Relaxed structures from a DFT study of a Si dangling bond (backed by two Si and one O) near the interface of SiO2 on Si(001)

They can include metastable forms and reference structures, such as a clean host or a free molecule. Learned potentials proposed many of the starting structures, and made any amorphous part.

A periodic cell (H5O86Si166, charge +1), relaxed in HSE06:
257
Lattice="12.1738 0 0 0 12.1738 0 -0.3008 0.1299 29.8115" pbc="T T T"
O 0.972 8.331 0.036
O 5.983 6.082 0.134
Si 9.373 11.264 0.131
O 3.823 1.378 0.256
Si 2.466 8.955 0.421
O 10.433 10.113 0.511
Si 2.271 0.925 0.568
Si 4.494 5.561 0.649
Si 5.302 1.918 0.72
Si 7.47 6.626 0.694
Si 11.73 7.685 0.654
Si 7.132 10.573 0.653
Si 11.912 3.913 0.766
Si 9.567 3.296 0.925
O 9.875 0.324 1.03
Si 2.331 10.984 1.703
Si 3.525 7.345 1.837
Si 6.123 0.079 1.948
Si 10.916 9.44 1.944
Si 1.122 2.438 1.973
Si 12.106 5.877 2.005
Si 7.212 8.596 1.953
Si 4.828 3.742 2.079
Si 8.421 4.977 2.061
Si 9.665 1.403 2.24
Si 0.525 10.419 3.182
Si 4.182 11.562 3.161
Si 2.928 3.147 3.327
Si 1.773 6.646 3.272
Si 5.331 8.015 3.252
Si 9.047 9.097 3.348
Si 6.647 4.289 3.423
Si 10.255 5.563 3.405
Si 7.81 0.692 3.454
Si 11.589 1.784 3.465
Si 3.552 1.225 4.568
Si 5.996 6.185 4.649
Si 1.133 8.552 4.554
Si 4.757 9.807 4.64
Si 10.882 3.683 4.701
Si 2.371 4.923 4.732
Si 8.447 10.964 4.682
Si -0.043 12.111 4.736
Si 7.208 2.488 4.799
Si 9.658 7.35 4.775
Si 1.786 0.615 6.021
Si 5.335 1.839 6.026
Si 4.207 5.535 6.044
Si 11.53 7.976 6.027
Si 2.935 9.16 5.979
Si 6.599 10.371 6.018
Si 9.07 3.078 6.083
Si 0.525 4.311 6.05
Si 7.803 6.741 6.064
Si 10.265 11.56 6.055
Si 9.671 1.233 7.398
Si 1.146 2.46 7.366
Si 4.78 3.682 7.382
Si 8.432 4.908 7.413
Si -0.069 6.14 7.392
Si 3.571 7.359 7.38
Si 7.206 8.563 7.413
Si 10.883 9.759 7.422
Si 2.362 10.971 7.381
Si 5.988 12.198 7.378
Si 7.823 0.643 8.728
Si 11.496 1.863 8.737
Si 2.958 3.084 8.734
Si 10.273 5.526 8.744
Si 1.758 6.73 8.743
Si 4.174 11.578 8.745
Si 6.604 4.278 8.754
Si 5.39 7.942 8.768
Si 9.045 9.146 8.77
Si 0.534 10.399 8.754
Si -0.072 0.059 10.107
Si 3.561 1.252 10.082
Si 7.229 2.461 10.104
Si 10.899 3.696 10.097
Si 2.378 4.905 10.102
Si 5.988 6.097 10.129
Si 9.637 7.307 10.13
Si 1.127 8.553 10.084
Si 4.786 9.771 10.111
Si 8.435 11 10.091
Si 5.385 1.857 11.434
Si 9.058 3.109 11.448
Si 11.484 7.921 11.443
Si 2.95 9.136 11.434
Si 10.258 11.633 11.439
Si 1.744 0.671 11.47
Si 0.571 4.284 11.454
Si 4.173 5.495 11.512
Si 7.819 6.676 11.503
Si 6.611 10.405 11.451
Si 10.84 9.772 12.74
Si 2.347 10.972 12.748
Si 5.987 0.06 12.807
Si 9.677 1.302 12.799
Si 4.802 3.64 12.847
Si -0.03 6.102 12.796
Si 3.539 7.348 12.84
Si 7.174 8.553 12.771
Si 1.194 2.498 12.874
Si 8.437 4.857 12.908
Si 7.812 0.787 14.133
Si 9.009 9.172 14.089
Si 0.518 10.293 14.061
Si 4.144 11.558 14.124
Si 11.484 1.945 14.175
Si 10.355 5.494 14.157
Si 1.749 6.682 14.227
Si 5.375 7.974 14.162
Si 3.044 3.02 14.287
Si 6.572 4.225 14.277
Si -0.001 12.213 15.348
Si 9.711 7.37 15.408
Si 8.237 11.056 15.373
Si 5.971 6.161 15.489
Si 1.076 8.524 15.541
Si 4.762 9.781 15.534
Si 3.599 1.104 15.618
Si 10.921 3.723 15.637
Si 2.502 4.897 15.607
Si 7.142 2.397 15.755
Si 10.337 11.209 16.255
Si 7.934 6.593 16.647
Si 1.815 0.099 16.828
Si 11.277 8.379 16.841
Si 2.838 9.341 16.82
Si 6.38 10.929 16.811
Si 8.887 3.562 16.887
Si 0.679 4.332 16.933
Si 5.526 1.058 17.014
Si 4.306 5.566 17.017
O 8.288 5.069 17.119
O 10.74 9.924 17.114
O 2.314 10.805 17.322
O 0.383 5.781 17.611
H 4.794 4.332 17.701
O 7.861 7.649 17.885
O 3.086 8.407 18.148
O 1.254 0.768 18.191
O 1.044 3.343 18.177
O 6.879 10.16 18.172
O 9.234 3.111 18.42
O 11.333 7.846 18.374
Si 4.156 7.288 18.659
Si 7.037 8.675 18.815
Si 11.696 6.349 18.855
O 5.552 8.062 18.941
Si 1.578 2.095 19.048
O 10.357 5.476 18.992
Si 4.593 1.332 19.23
O 3.189 2.183 19.228
Si 9.665 4.151 19.601
O 4.295 12.011 19.813
O 3.73 6.715 20.133
O 5.619 2.109 20.202
O 0.401 6.353 20.18
O 7.846 8.826 20.194
O 0.776 1.974 20.442
O 8.396 4.631 20.44
O 10.767 3.414 20.479
H 2.118 11.001 20.63
O 6.079 5.729 20.805
O 10.579 0.877 21.125
O 7.99 1.454 21.092
H 2.416 7.956 21.096
O 8.724 11.143 21.131
Si 3.451 11.388 21.085
Si 11.528 2.196 21.184
Si 4.711 6.354 21.399
Si 6.546 2.018 21.528
Si 7.269 4.919 21.537
Si 8.123 9.698 21.534
Si 9.11 0.437 21.664
Si 0.535 6.968 21.669
O 1.707 8.07 21.733
O 4.208 10.104 21.704
O 6.721 3.511 22.113
O 11.321 7.672 22.061
O 3.349 0.361 22.22
O 5.051 7.702 22.203
O 4.008 5.233 22.314
O 6.718 9.813 22.302
O 9.19 9.026 22.514
O 0.792 5.703 22.638
Si 5.237 9.256 22.604
O 5.855 1.076 22.655
O 11.766 2.651 22.712
O 7.775 5.82 22.779
Si 4.332 1.142 23.232
O 3.9 2.689 23.181
O 9.965 4.568 23.208
Si 10.384 8.239 23.233
O 9.045 0.531 23.275
Si 3.877 4.237 23.584
Si 11.001 3.511 23.852
Si 8.954 5.643 23.873
O 9.733 7.033 24.097
Si 1.08 5.318 24.172
O 11.268 9.152 24.238
O 5.001 9.421 24.201
O 2.457 4.513 24.279
O 11.303 0.244 24.487
Si 9.853 0.935 24.607
O 4.238 0.46 24.701
O -0.084 4.328 24.718
O 5.043 4.526 24.671
O 10.103 2.522 24.753
O 1.145 6.67 25.033
O 1.696 11.999 24.985
O 4.808 7.057 25.16
O 8.399 5.111 25.282
Si 5.438 8.509 25.473
O 7.06 8.504 25.635
Si 0.223 12.157 25.632
Si 11.177 9.374 25.849
Si 3.083 12.281 25.782
O 9.061 0.45 25.903
Si 4.947 5.615 25.866
O 9.589 9.417 26.122
O -0.246 10.746 26.31
Si 1.125 7.374 26.483
O 2.262 8.522 26.518
O 0.319 1.308 26.599
O 11.871 8.132 26.638
Si 8.075 9.27 26.646
O 6.284 5.731 26.75
O 3.304 11.008 26.744
O 2.911 1.395 26.754
Si 7.755 5.074 26.757
O 3.683 5.228 26.77
O 7.468 10.759 26.84
O 4.812 8.987 26.89
O 7.469 3.557 27.21
Si 8.289 12.103 27.2
Si 3.318 9.484 27.269
Si 1.562 1.927 27.482
O 1.754 3.547 27.639
O 1.396 6.202 27.587
O 7.288 1.045 27.777
Si 2.486 5.003 27.819
O 8.727 5.886 27.772
O 8.17 8.477 28.048
Si 7.293 2.521 28.427
O 9.332 11.738 28.38
Si 8.74 7.156 28.807
O 1.283 1.218 28.913
O 3.012 9.39 28.858
H -0.163 4.278 29.168
H 6.038 10.487 29.227
O 5.901 2.599 29.265
O 3.172 5.172 29.279
O 10.265 7.425 29.349
O 8.559 2.817 29.38

A periodic cell (H5O86Si166, net moment 1 μB), relaxed in HSE06:
257
Lattice="12.1738 0 0 0 12.1738 0 -0.3008 0.1299 29.8115" pbc="T T T"
O 0.972 8.33 0.032
O 5.984 6.081 0.131
Si 9.372 11.263 0.131
O 3.824 1.377 0.251
Si 2.466 8.954 0.419
O 10.435 10.116 0.512
Si 2.272 0.924 0.568
Si 4.494 5.56 0.647
Si 5.303 1.916 0.72
Si 7.47 6.625 0.695
Si 11.73 7.685 0.654
Si 7.132 10.571 0.655
Si 11.913 3.912 0.767
Si 9.567 3.296 0.927
O 9.87 0.33 1.021
Si 2.331 10.982 1.703
Si 3.525 7.344 1.836
Si 6.123 0.077 1.95
Si 10.917 9.439 1.946
Si 1.123 2.435 1.973
Si 12.106 5.877 2.005
Si 7.212 8.595 1.955
Si 4.828 3.74 2.077
Si 8.421 4.977 2.062
Si 9.664 1.402 2.239
Si 0.526 10.417 3.185
Si 4.181 11.559 3.163
Si 2.928 3.144 3.328
Si 1.773 6.644 3.273
Si 5.33 8.012 3.254
Si 9.048 9.095 3.35
Si 6.646 4.287 3.424
Si 10.255 5.561 3.407
Si 7.811 0.69 3.455
Si 11.589 1.781 3.464
Si 3.551 1.222 4.571
Si 1.133 8.549 4.557
Si 4.757 9.804 4.644
Si 10.882 3.679 4.702
Si 2.371 4.92 4.733
Si 5.996 6.182 4.652
Si 8.448 10.962 4.685
Si -0.044 12.109 4.738
Si 7.208 2.486 4.801
Si 9.659 7.347 4.777
Si 1.786 0.611 6.025
Si 5.335 1.835 6.028
Si 4.207 5.532 6.047
Si 11.53 7.974 6.031
Si 2.935 9.157 5.984
Si 6.599 10.368 6.022
Si 9.07 3.075 6.086
Si 0.526 4.307 6.053
Si 7.804 6.737 6.067
Si 10.266 11.557 6.059
Si 9.671 1.231 7.403
Si 1.146 2.456 7.371
Si 4.778 3.677 7.385
Si 8.432 4.905 7.418
Si -0.07 6.135 7.396
Si 3.57 7.354 7.385
Si 7.208 8.56 7.416
Si 10.883 9.757 7.427
Si 2.36 10.967 7.386
Si 5.988 12.196 7.383
Si 7.824 0.639 8.735
Si 11.496 1.859 8.744
Si 2.958 3.079 8.74
Si 10.273 5.523 8.75
Si 4.174 11.574 8.749
Si 6.602 4.271 8.757
Si 1.755 6.726 8.75
Si 5.392 7.938 8.77
Si 9.045 9.144 8.775
Si 0.533 10.397 8.761
Si -0.075 0.056 10.116
Si 3.562 1.247 10.09
Si 7.233 2.459 10.112
Si 10.898 3.693 10.104
Si 2.373 4.898 10.11
Si 5.987 6.09 10.128
Si 9.638 7.304 10.135
Si 1.123 8.549 10.091
Si 4.788 9.766 10.113
Si 8.436 10.998 10.099
Si 5.391 1.846 11.441
Si 2.951 9.136 11.434
Si 1.746 0.663 11.477
Si 9.062 3.102 11.461
Si 0.568 4.276 11.467
Si 4.17 5.493 11.515
Si 7.814 6.672 11.501
Si 11.478 7.928 11.454
Si 6.611 10.397 11.456
Si 10.258 11.629 11.452
Si 9.679 1.298 12.816
Si 4.804 3.637 12.844
Si -0.035 6.101 12.801
Si 3.531 7.345 12.843
Si 7.184 8.544 12.772
Si 10.831 9.77 12.761
Si 2.335 10.96 12.754
Si 5.997 12.224 12.82
Si 1.186 2.484 12.887
Si 8.442 4.86 12.912
Si 8.985 9.195 14.101
Si 0.505 10.321 14.075
Si 4.14 11.554 14.115
Si 7.826 0.754 14.152
Si 11.494 1.904 14.204
Si 10.354 5.506 14.174
Si 1.736 6.694 14.237
Si 5.372 7.977 14.151
Si 3.048 3.013 14.282
Si 6.575 4.221 14.274
Si 9.716 7.4 15.412
Si 8.352 11.062 15.413
Si -0.09 12.155 15.402
Si 5.974 6.164 15.476
Si 1.054 8.544 15.543
Si 4.77 9.784 15.527
Si 3.59 1.097 15.614
Si 10.921 3.711 15.629
Si 2.5 4.895 15.594
Si 7.145 2.389 15.745
Si 7.941 6.594 16.634
Si 10.274 11.44 16.676
Si 1.78 0.098 16.796
Si 2.835 9.351 16.803
Si 6.431 10.927 16.758
Si 8.885 3.556 16.878
Si 0.681 4.321 16.921
Si 11.25 8.454 16.859
Si 5.53 1.04 16.991
Si 4.306 5.572 17.002
O 8.291 5.068 17.105
O 10.728 9.956 17.203
O 2.326 10.817 17.304
O 0.393 5.769 17.604
H 4.793 4.345 17.698
O 7.848 7.631 17.889
O 3.084 8.418 18.139
O 6.875 10.156 18.149
O 1.272 0.759 18.192
O 1.053 3.338 18.169
O 9.218 3.116 18.419
O 11.338 7.843 18.369
Si 4.153 7.297 18.641
Si 11.698 6.348 18.832
Si 7.032 8.679 18.795
O 5.547 8.067 18.949
Si 1.587 2.087 19.035
O 10.36 5.474 18.983
Si 4.601 1.329 19.204
O 3.197 2.182 19.233
Si 9.664 4.153 19.589
O 4.309 12.014 19.815
O 3.726 6.718 20.12
O 5.627 2.108 20.186
O 0.396 6.342 20.169
O 7.838 8.832 20.182
O 0.78 1.978 20.434
O 8.405 4.641 20.446
O 10.759 3.411 20.475
H 2.122 11.005 20.618
O 6.08 5.735 20.801
O 10.586 0.875 21.134
O 7.996 1.461 21.095
H 2.403 7.96 21.067
O 8.72 11.146 21.134
Si 3.455 11.393 21.072
Si 11.533 2.197 21.17
Si 4.707 6.359 21.381
Si 6.545 2.021 21.512
Si 7.267 4.922 21.529
Si 8.119 9.697 21.519
Si 0.532 6.962 21.649
Si 9.113 0.439 21.658
O 1.704 8.065 21.717
O 4.205 10.108 21.703
O 6.714 3.514 22.103
O 11.32 7.665 22.057
O 3.345 0.358 22.219
O 5.043 7.701 22.2
O 4.008 5.235 22.301
O 6.719 9.808 22.301
O 9.186 9.023 22.502
O 5.854 1.081 22.645
O 0.793 5.704 22.628
Si 5.234 9.256 22.594
O 11.772 2.656 22.701
O 7.768 5.816 22.782
Si 4.332 1.143 23.22
O 3.896 2.69 23.178
O 9.967 4.571 23.205
Si 10.38 8.237 23.22
O 9.045 0.529 23.274
Si 3.879 4.24 23.569
Si 11.006 3.512 23.84
Si 8.953 5.642 23.868
O 9.728 7.035 24.093
Si 1.082 5.32 24.16
O 11.262 9.151 24.229
O 5.001 9.42 24.195
O 2.462 4.519 24.272
O 11.307 0.244 24.481
Si 9.857 0.937 24.599
O 4.241 0.464 24.694
O 10.111 2.523 24.745
O -0.08 4.329 24.709
O 5.045 4.529 24.66
O 1.147 6.671 25.024
O 1.699 11.999 24.98
O 4.805 7.058 25.158
O 8.406 5.11 25.282
Si 5.436 8.511 25.466
O 7.059 8.504 25.633
Si 0.225 12.155 25.626
Si 11.177 9.372 25.839
Si 3.088 12.282 25.774
O 9.072 0.454 25.903
Si 4.948 5.614 25.856
O 9.59 9.415 26.121
O -0.244 10.743 26.301
Si 1.127 7.373 26.474
O 2.263 8.523 26.512
O 0.322 1.304 26.597
O 11.873 8.13 26.629
Si 8.075 9.27 26.642
O 2.914 1.394 26.749
O 6.284 5.73 26.741
O 3.306 11.009 26.738
Si 7.757 5.075 26.753
O 3.687 5.221 26.765
O 7.472 10.762 26.831
O 4.812 8.989 26.885
O 7.469 3.559 27.21
Si 8.295 12.104 27.196
Si 3.318 9.485 27.265
Si 1.564 1.924 27.479
O 1.756 3.545 27.636
O 1.4 6.201 27.577
O 7.295 1.046 27.772
Si 2.489 5.001 27.813
O 8.725 5.889 27.77
O 8.168 8.479 28.045
Si 7.296 2.521 28.426
O 9.333 11.733 28.377
Si 8.738 7.159 28.807
O 1.286 1.216 28.909
O 3.01 9.39 28.853
H -0.165 4.274 29.168
H 6.041 10.485 29.227
O 5.903 2.594 29.263
O 3.174 5.173 29.273
O 10.264 7.428 29.346
O 8.561 2.82 29.377

A periodic cell (H5O86Si166, charge -1), relaxed in HSE06:
257
Lattice="12.1738 0 0 0 12.1738 0 -0.3008 0.1299 29.8115" pbc="T T T"
O 0.97 8.331 0.031
O 5.983 6.081 0.13
Si 9.371 11.263 0.132
O 3.825 1.378 0.249
Si 2.465 8.955 0.419
O 10.436 10.119 0.515
Si 2.273 0.923 0.569
Si 4.493 5.559 0.648
Si 5.303 1.915 0.723
Si 7.468 6.626 0.699
Si 11.728 7.687 0.657
Si 7.131 10.571 0.658
Si 11.913 3.913 0.769
Si 9.567 3.298 0.931
O 9.866 0.335 1.016
Si 2.331 10.981 1.705
Si 3.524 7.344 1.837
Si 10.917 9.441 1.95
Si 6.123 0.077 1.953
Si 1.123 2.434 1.974
Si 12.105 5.877 2.006
Si 7.211 8.595 1.959
Si 4.828 3.74 2.079
Si 8.419 4.978 2.064
Si 9.663 1.403 2.242
Si 0.526 10.416 3.189
Si 4.181 11.558 3.167
Si 2.928 3.144 3.331
Si 1.773 6.644 3.275
Si 5.329 8.012 3.257
Si 6.645 4.287 3.427
Si 10.255 5.561 3.41
Si 9.048 9.095 3.353
Si 7.811 0.69 3.459
Si 11.588 1.779 3.466
Si 3.551 1.221 4.575
Si 1.133 8.549 4.562
Si 4.756 9.803 4.648
Si 10.881 3.678 4.705
Si 2.37 4.919 4.736
Si 5.995 6.182 4.656
Si 8.447 10.962 4.69
Si -0.044 12.108 4.742
Si 7.207 2.485 4.805
Si 9.658 7.347 4.781
Si 1.785 0.61 6.031
Si 5.334 1.834 6.033
Si 11.529 7.973 6.036
Si 2.934 9.156 5.99
Si 6.598 10.368 6.027
Si 9.068 3.075 6.09
Si 0.524 4.306 6.056
Si 4.205 5.53 6.052
Si 7.803 6.737 6.072
Si 10.265 11.556 6.064
Si 9.67 1.231 7.408
Si 1.143 2.455 7.377
Si 4.777 3.676 7.391
Si 8.43 4.904 7.423
Si -0.071 6.134 7.4
Si 3.569 7.353 7.391
Si 7.208 8.559 7.421
Si 10.882 9.756 7.432
Si 2.359 10.966 7.393
Si 5.987 12.195 7.39
Si 7.824 0.638 8.742
Si 2.956 3.077 8.746
Si 11.495 1.858 8.751
Si 6.6 4.269 8.763
Si 10.271 5.522 8.755
Si 1.753 6.724 8.756
Si 5.391 7.937 8.775
Si 9.044 9.145 8.782
Si 0.531 10.396 8.769
Si 4.173 11.573 8.756
Si -0.078 0.055 10.125
Si 3.56 1.245 10.097
Si 7.234 2.459 10.119
Si 10.896 3.692 10.111
Si 2.367 4.895 10.117
Si 5.987 6.089 10.135
Si 9.637 7.303 10.14
Si 1.12 8.546 10.097
Si 4.787 9.764 10.121
Si 8.437 10.998 10.108
Si 5.393 1.84 11.447
Si 2.946 9.139 11.44
Si 1.744 0.66 11.487
Si 9.064 3.098 11.471
Si 0.564 4.269 11.478
Si 4.166 5.493 11.518
Si 7.813 6.676 11.508
Si 11.475 7.93 11.462
Si 6.611 10.396 11.464
Si 10.257 11.627 11.465
Si 9.679 1.298 12.832
Si 4.804 3.635 12.843
Si -0.041 6.099 12.806
Si 3.525 7.346 12.847
Si 7.197 8.549 12.784
Si 10.83 9.766 12.774
Si 2.32 10.955 12.767
Si 6.004 12.223 12.832
Si 1.173 2.474 12.902
Si 8.446 4.863 12.918
Si 5.37 7.984 14.144
Si 8.98 9.23 14.123
Si 0.488 10.35 14.097
Si 4.136 11.552 14.109
Si 7.835 0.724 14.17
Si 11.5 1.862 14.231
Si 10.353 5.512 14.19
Si 1.726 6.703 14.243
Si 3.049 3.004 14.278
Si 6.575 4.218 14.272
Si 9.724 7.425 15.416
Si 5.977 6.168 15.464
Si 1.036 8.556 15.545
Si 4.784 9.791 15.524
Si 8.492 11.106 15.475
Si 11.953 12.102 15.473
Si 3.57 1.085 15.611
Si 10.918 3.694 15.623
Si 2.497 4.891 15.583
Si 7.144 2.381 15.736
Si 7.949 6.596 16.619
Si 6.492 10.924 16.709
Si 1.727 0.083 16.763
Si 2.835 9.355 16.785
Si 8.881 3.548 16.871
Si 0.679 4.307 16.909
Si 11.231 8.509 16.883
Si 5.531 1.02 16.967
Si 4.305 5.575 16.987
Si 10.229 11.594 17.048
O 8.296 5.067 17.085
O 10.714 9.978 17.26
O 2.326 10.819 17.284
O 0.397 5.754 17.599
H 4.794 4.354 17.693
O 7.84 7.613 17.891
O 3.086 8.425 18.131
O 6.867 10.146 18.126
O 1.293 0.745 18.19
O 1.063 3.33 18.16
O 9.191 3.127 18.424
O 11.348 7.838 18.372
Si 4.151 7.301 18.625
Si 11.701 6.344 18.817
Si 7.027 8.68 18.777
Si 1.594 2.076 19.02
O 10.362 5.472 18.984
O 5.544 8.063 18.957
Si 4.607 1.324 19.178
O 3.204 2.179 19.237
Si 9.66 4.154 19.584
O 4.319 12.014 19.815
O 3.722 6.717 20.109
O 5.634 2.101 20.17
O 0.397 6.329 20.162
O 7.829 8.835 20.173
O 0.785 1.978 20.424
O 10.75 3.404 20.473
O 8.414 4.652 20.46
H 2.126 11.001 20.609
O 6.08 5.74 20.802
H 2.398 7.956 21.045
O 8.003 1.469 21.101
O 8.712 11.146 21.141
Si 3.458 11.394 21.06
O 10.595 0.869 21.154
Si 11.537 2.194 21.156
Si 4.701 6.361 21.368
Si 6.545 2.02 21.497
Si 7.264 4.922 21.528
Si 8.116 9.693 21.506
Si 0.535 6.952 21.635
Si 9.116 0.438 21.653
O 1.711 8.05 21.711
O 4.207 10.113 21.705
O 6.704 3.514 22.095
O 11.327 7.657 22.057
O 3.34 0.353 22.216
O 5.031 7.698 22.202
O 4.005 5.235 22.292
O 6.722 9.794 22.306
O 9.188 9.015 22.488
O 5.852 1.083 22.635
O 0.796 5.697 22.623
Si 5.233 9.252 22.588
O 11.782 2.662 22.69
O 7.758 5.808 22.793
Si 4.331 1.141 23.208
O 3.892 2.688 23.177
O 9.971 4.573 23.203
Si 10.379 8.233 23.208
O 9.04 0.522 23.274
Si 3.88 4.24 23.558
Si 11.013 3.511 23.827
Si 8.954 5.64 23.866
O 9.726 7.035 24.088
Si 1.085 5.317 24.152
O 11.257 9.149 24.223
O 4.999 9.418 24.192
O 2.467 4.521 24.271
O 11.308 0.241 24.479
Si 9.858 0.936 24.591
O 4.241 0.464 24.687
O 10.117 2.522 24.734
O -0.076 4.326 24.705
O 5.046 4.529 24.651
O 1.149 6.669 25.018
O 1.699 11.997 24.976
O 4.802 7.057 25.161
O 8.418 5.108 25.286
Si 5.434 8.511 25.462
O 7.057 8.504 25.634
Si 0.225 12.152 25.622
Si 4.949 5.61 25.85
Si 11.176 9.368 25.831
Si 3.089 12.281 25.766
O 9.08 0.46 25.904
O 9.591 9.411 26.123
O -0.243 10.738 26.296
Si 1.129 7.37 26.467
O 2.263 8.522 26.508
O 0.324 1.298 26.596
O 11.874 8.126 26.622
Si 8.075 9.27 26.641
O 2.915 1.392 26.745
O 6.287 5.727 26.733
O 3.306 11.009 26.733
Si 7.76 5.075 26.752
O 3.692 5.213 26.764
O 7.476 10.764 26.826
O 4.811 8.989 26.883
O 7.47 3.56 27.212
Si 8.301 12.105 27.194
Si 3.317 9.485 27.262
Si 1.567 1.92 27.478
O 1.758 3.542 27.634
O 1.404 6.198 27.57
O 7.299 1.047 27.772
Si 2.492 4.998 27.81
O 8.722 5.891 27.773
O 8.165 8.48 28.045
Si 7.299 2.521 28.428
O 9.334 11.729 28.377
Si 8.735 7.161 28.81
O 3.007 9.391 28.849
O 1.29 1.213 28.908
H -0.167 4.274 29.169
H 6.043 10.486 29.227
O 5.904 2.591 29.263
O 3.175 5.173 29.27
O 10.262 7.432 29.347
O 8.563 2.821 29.379
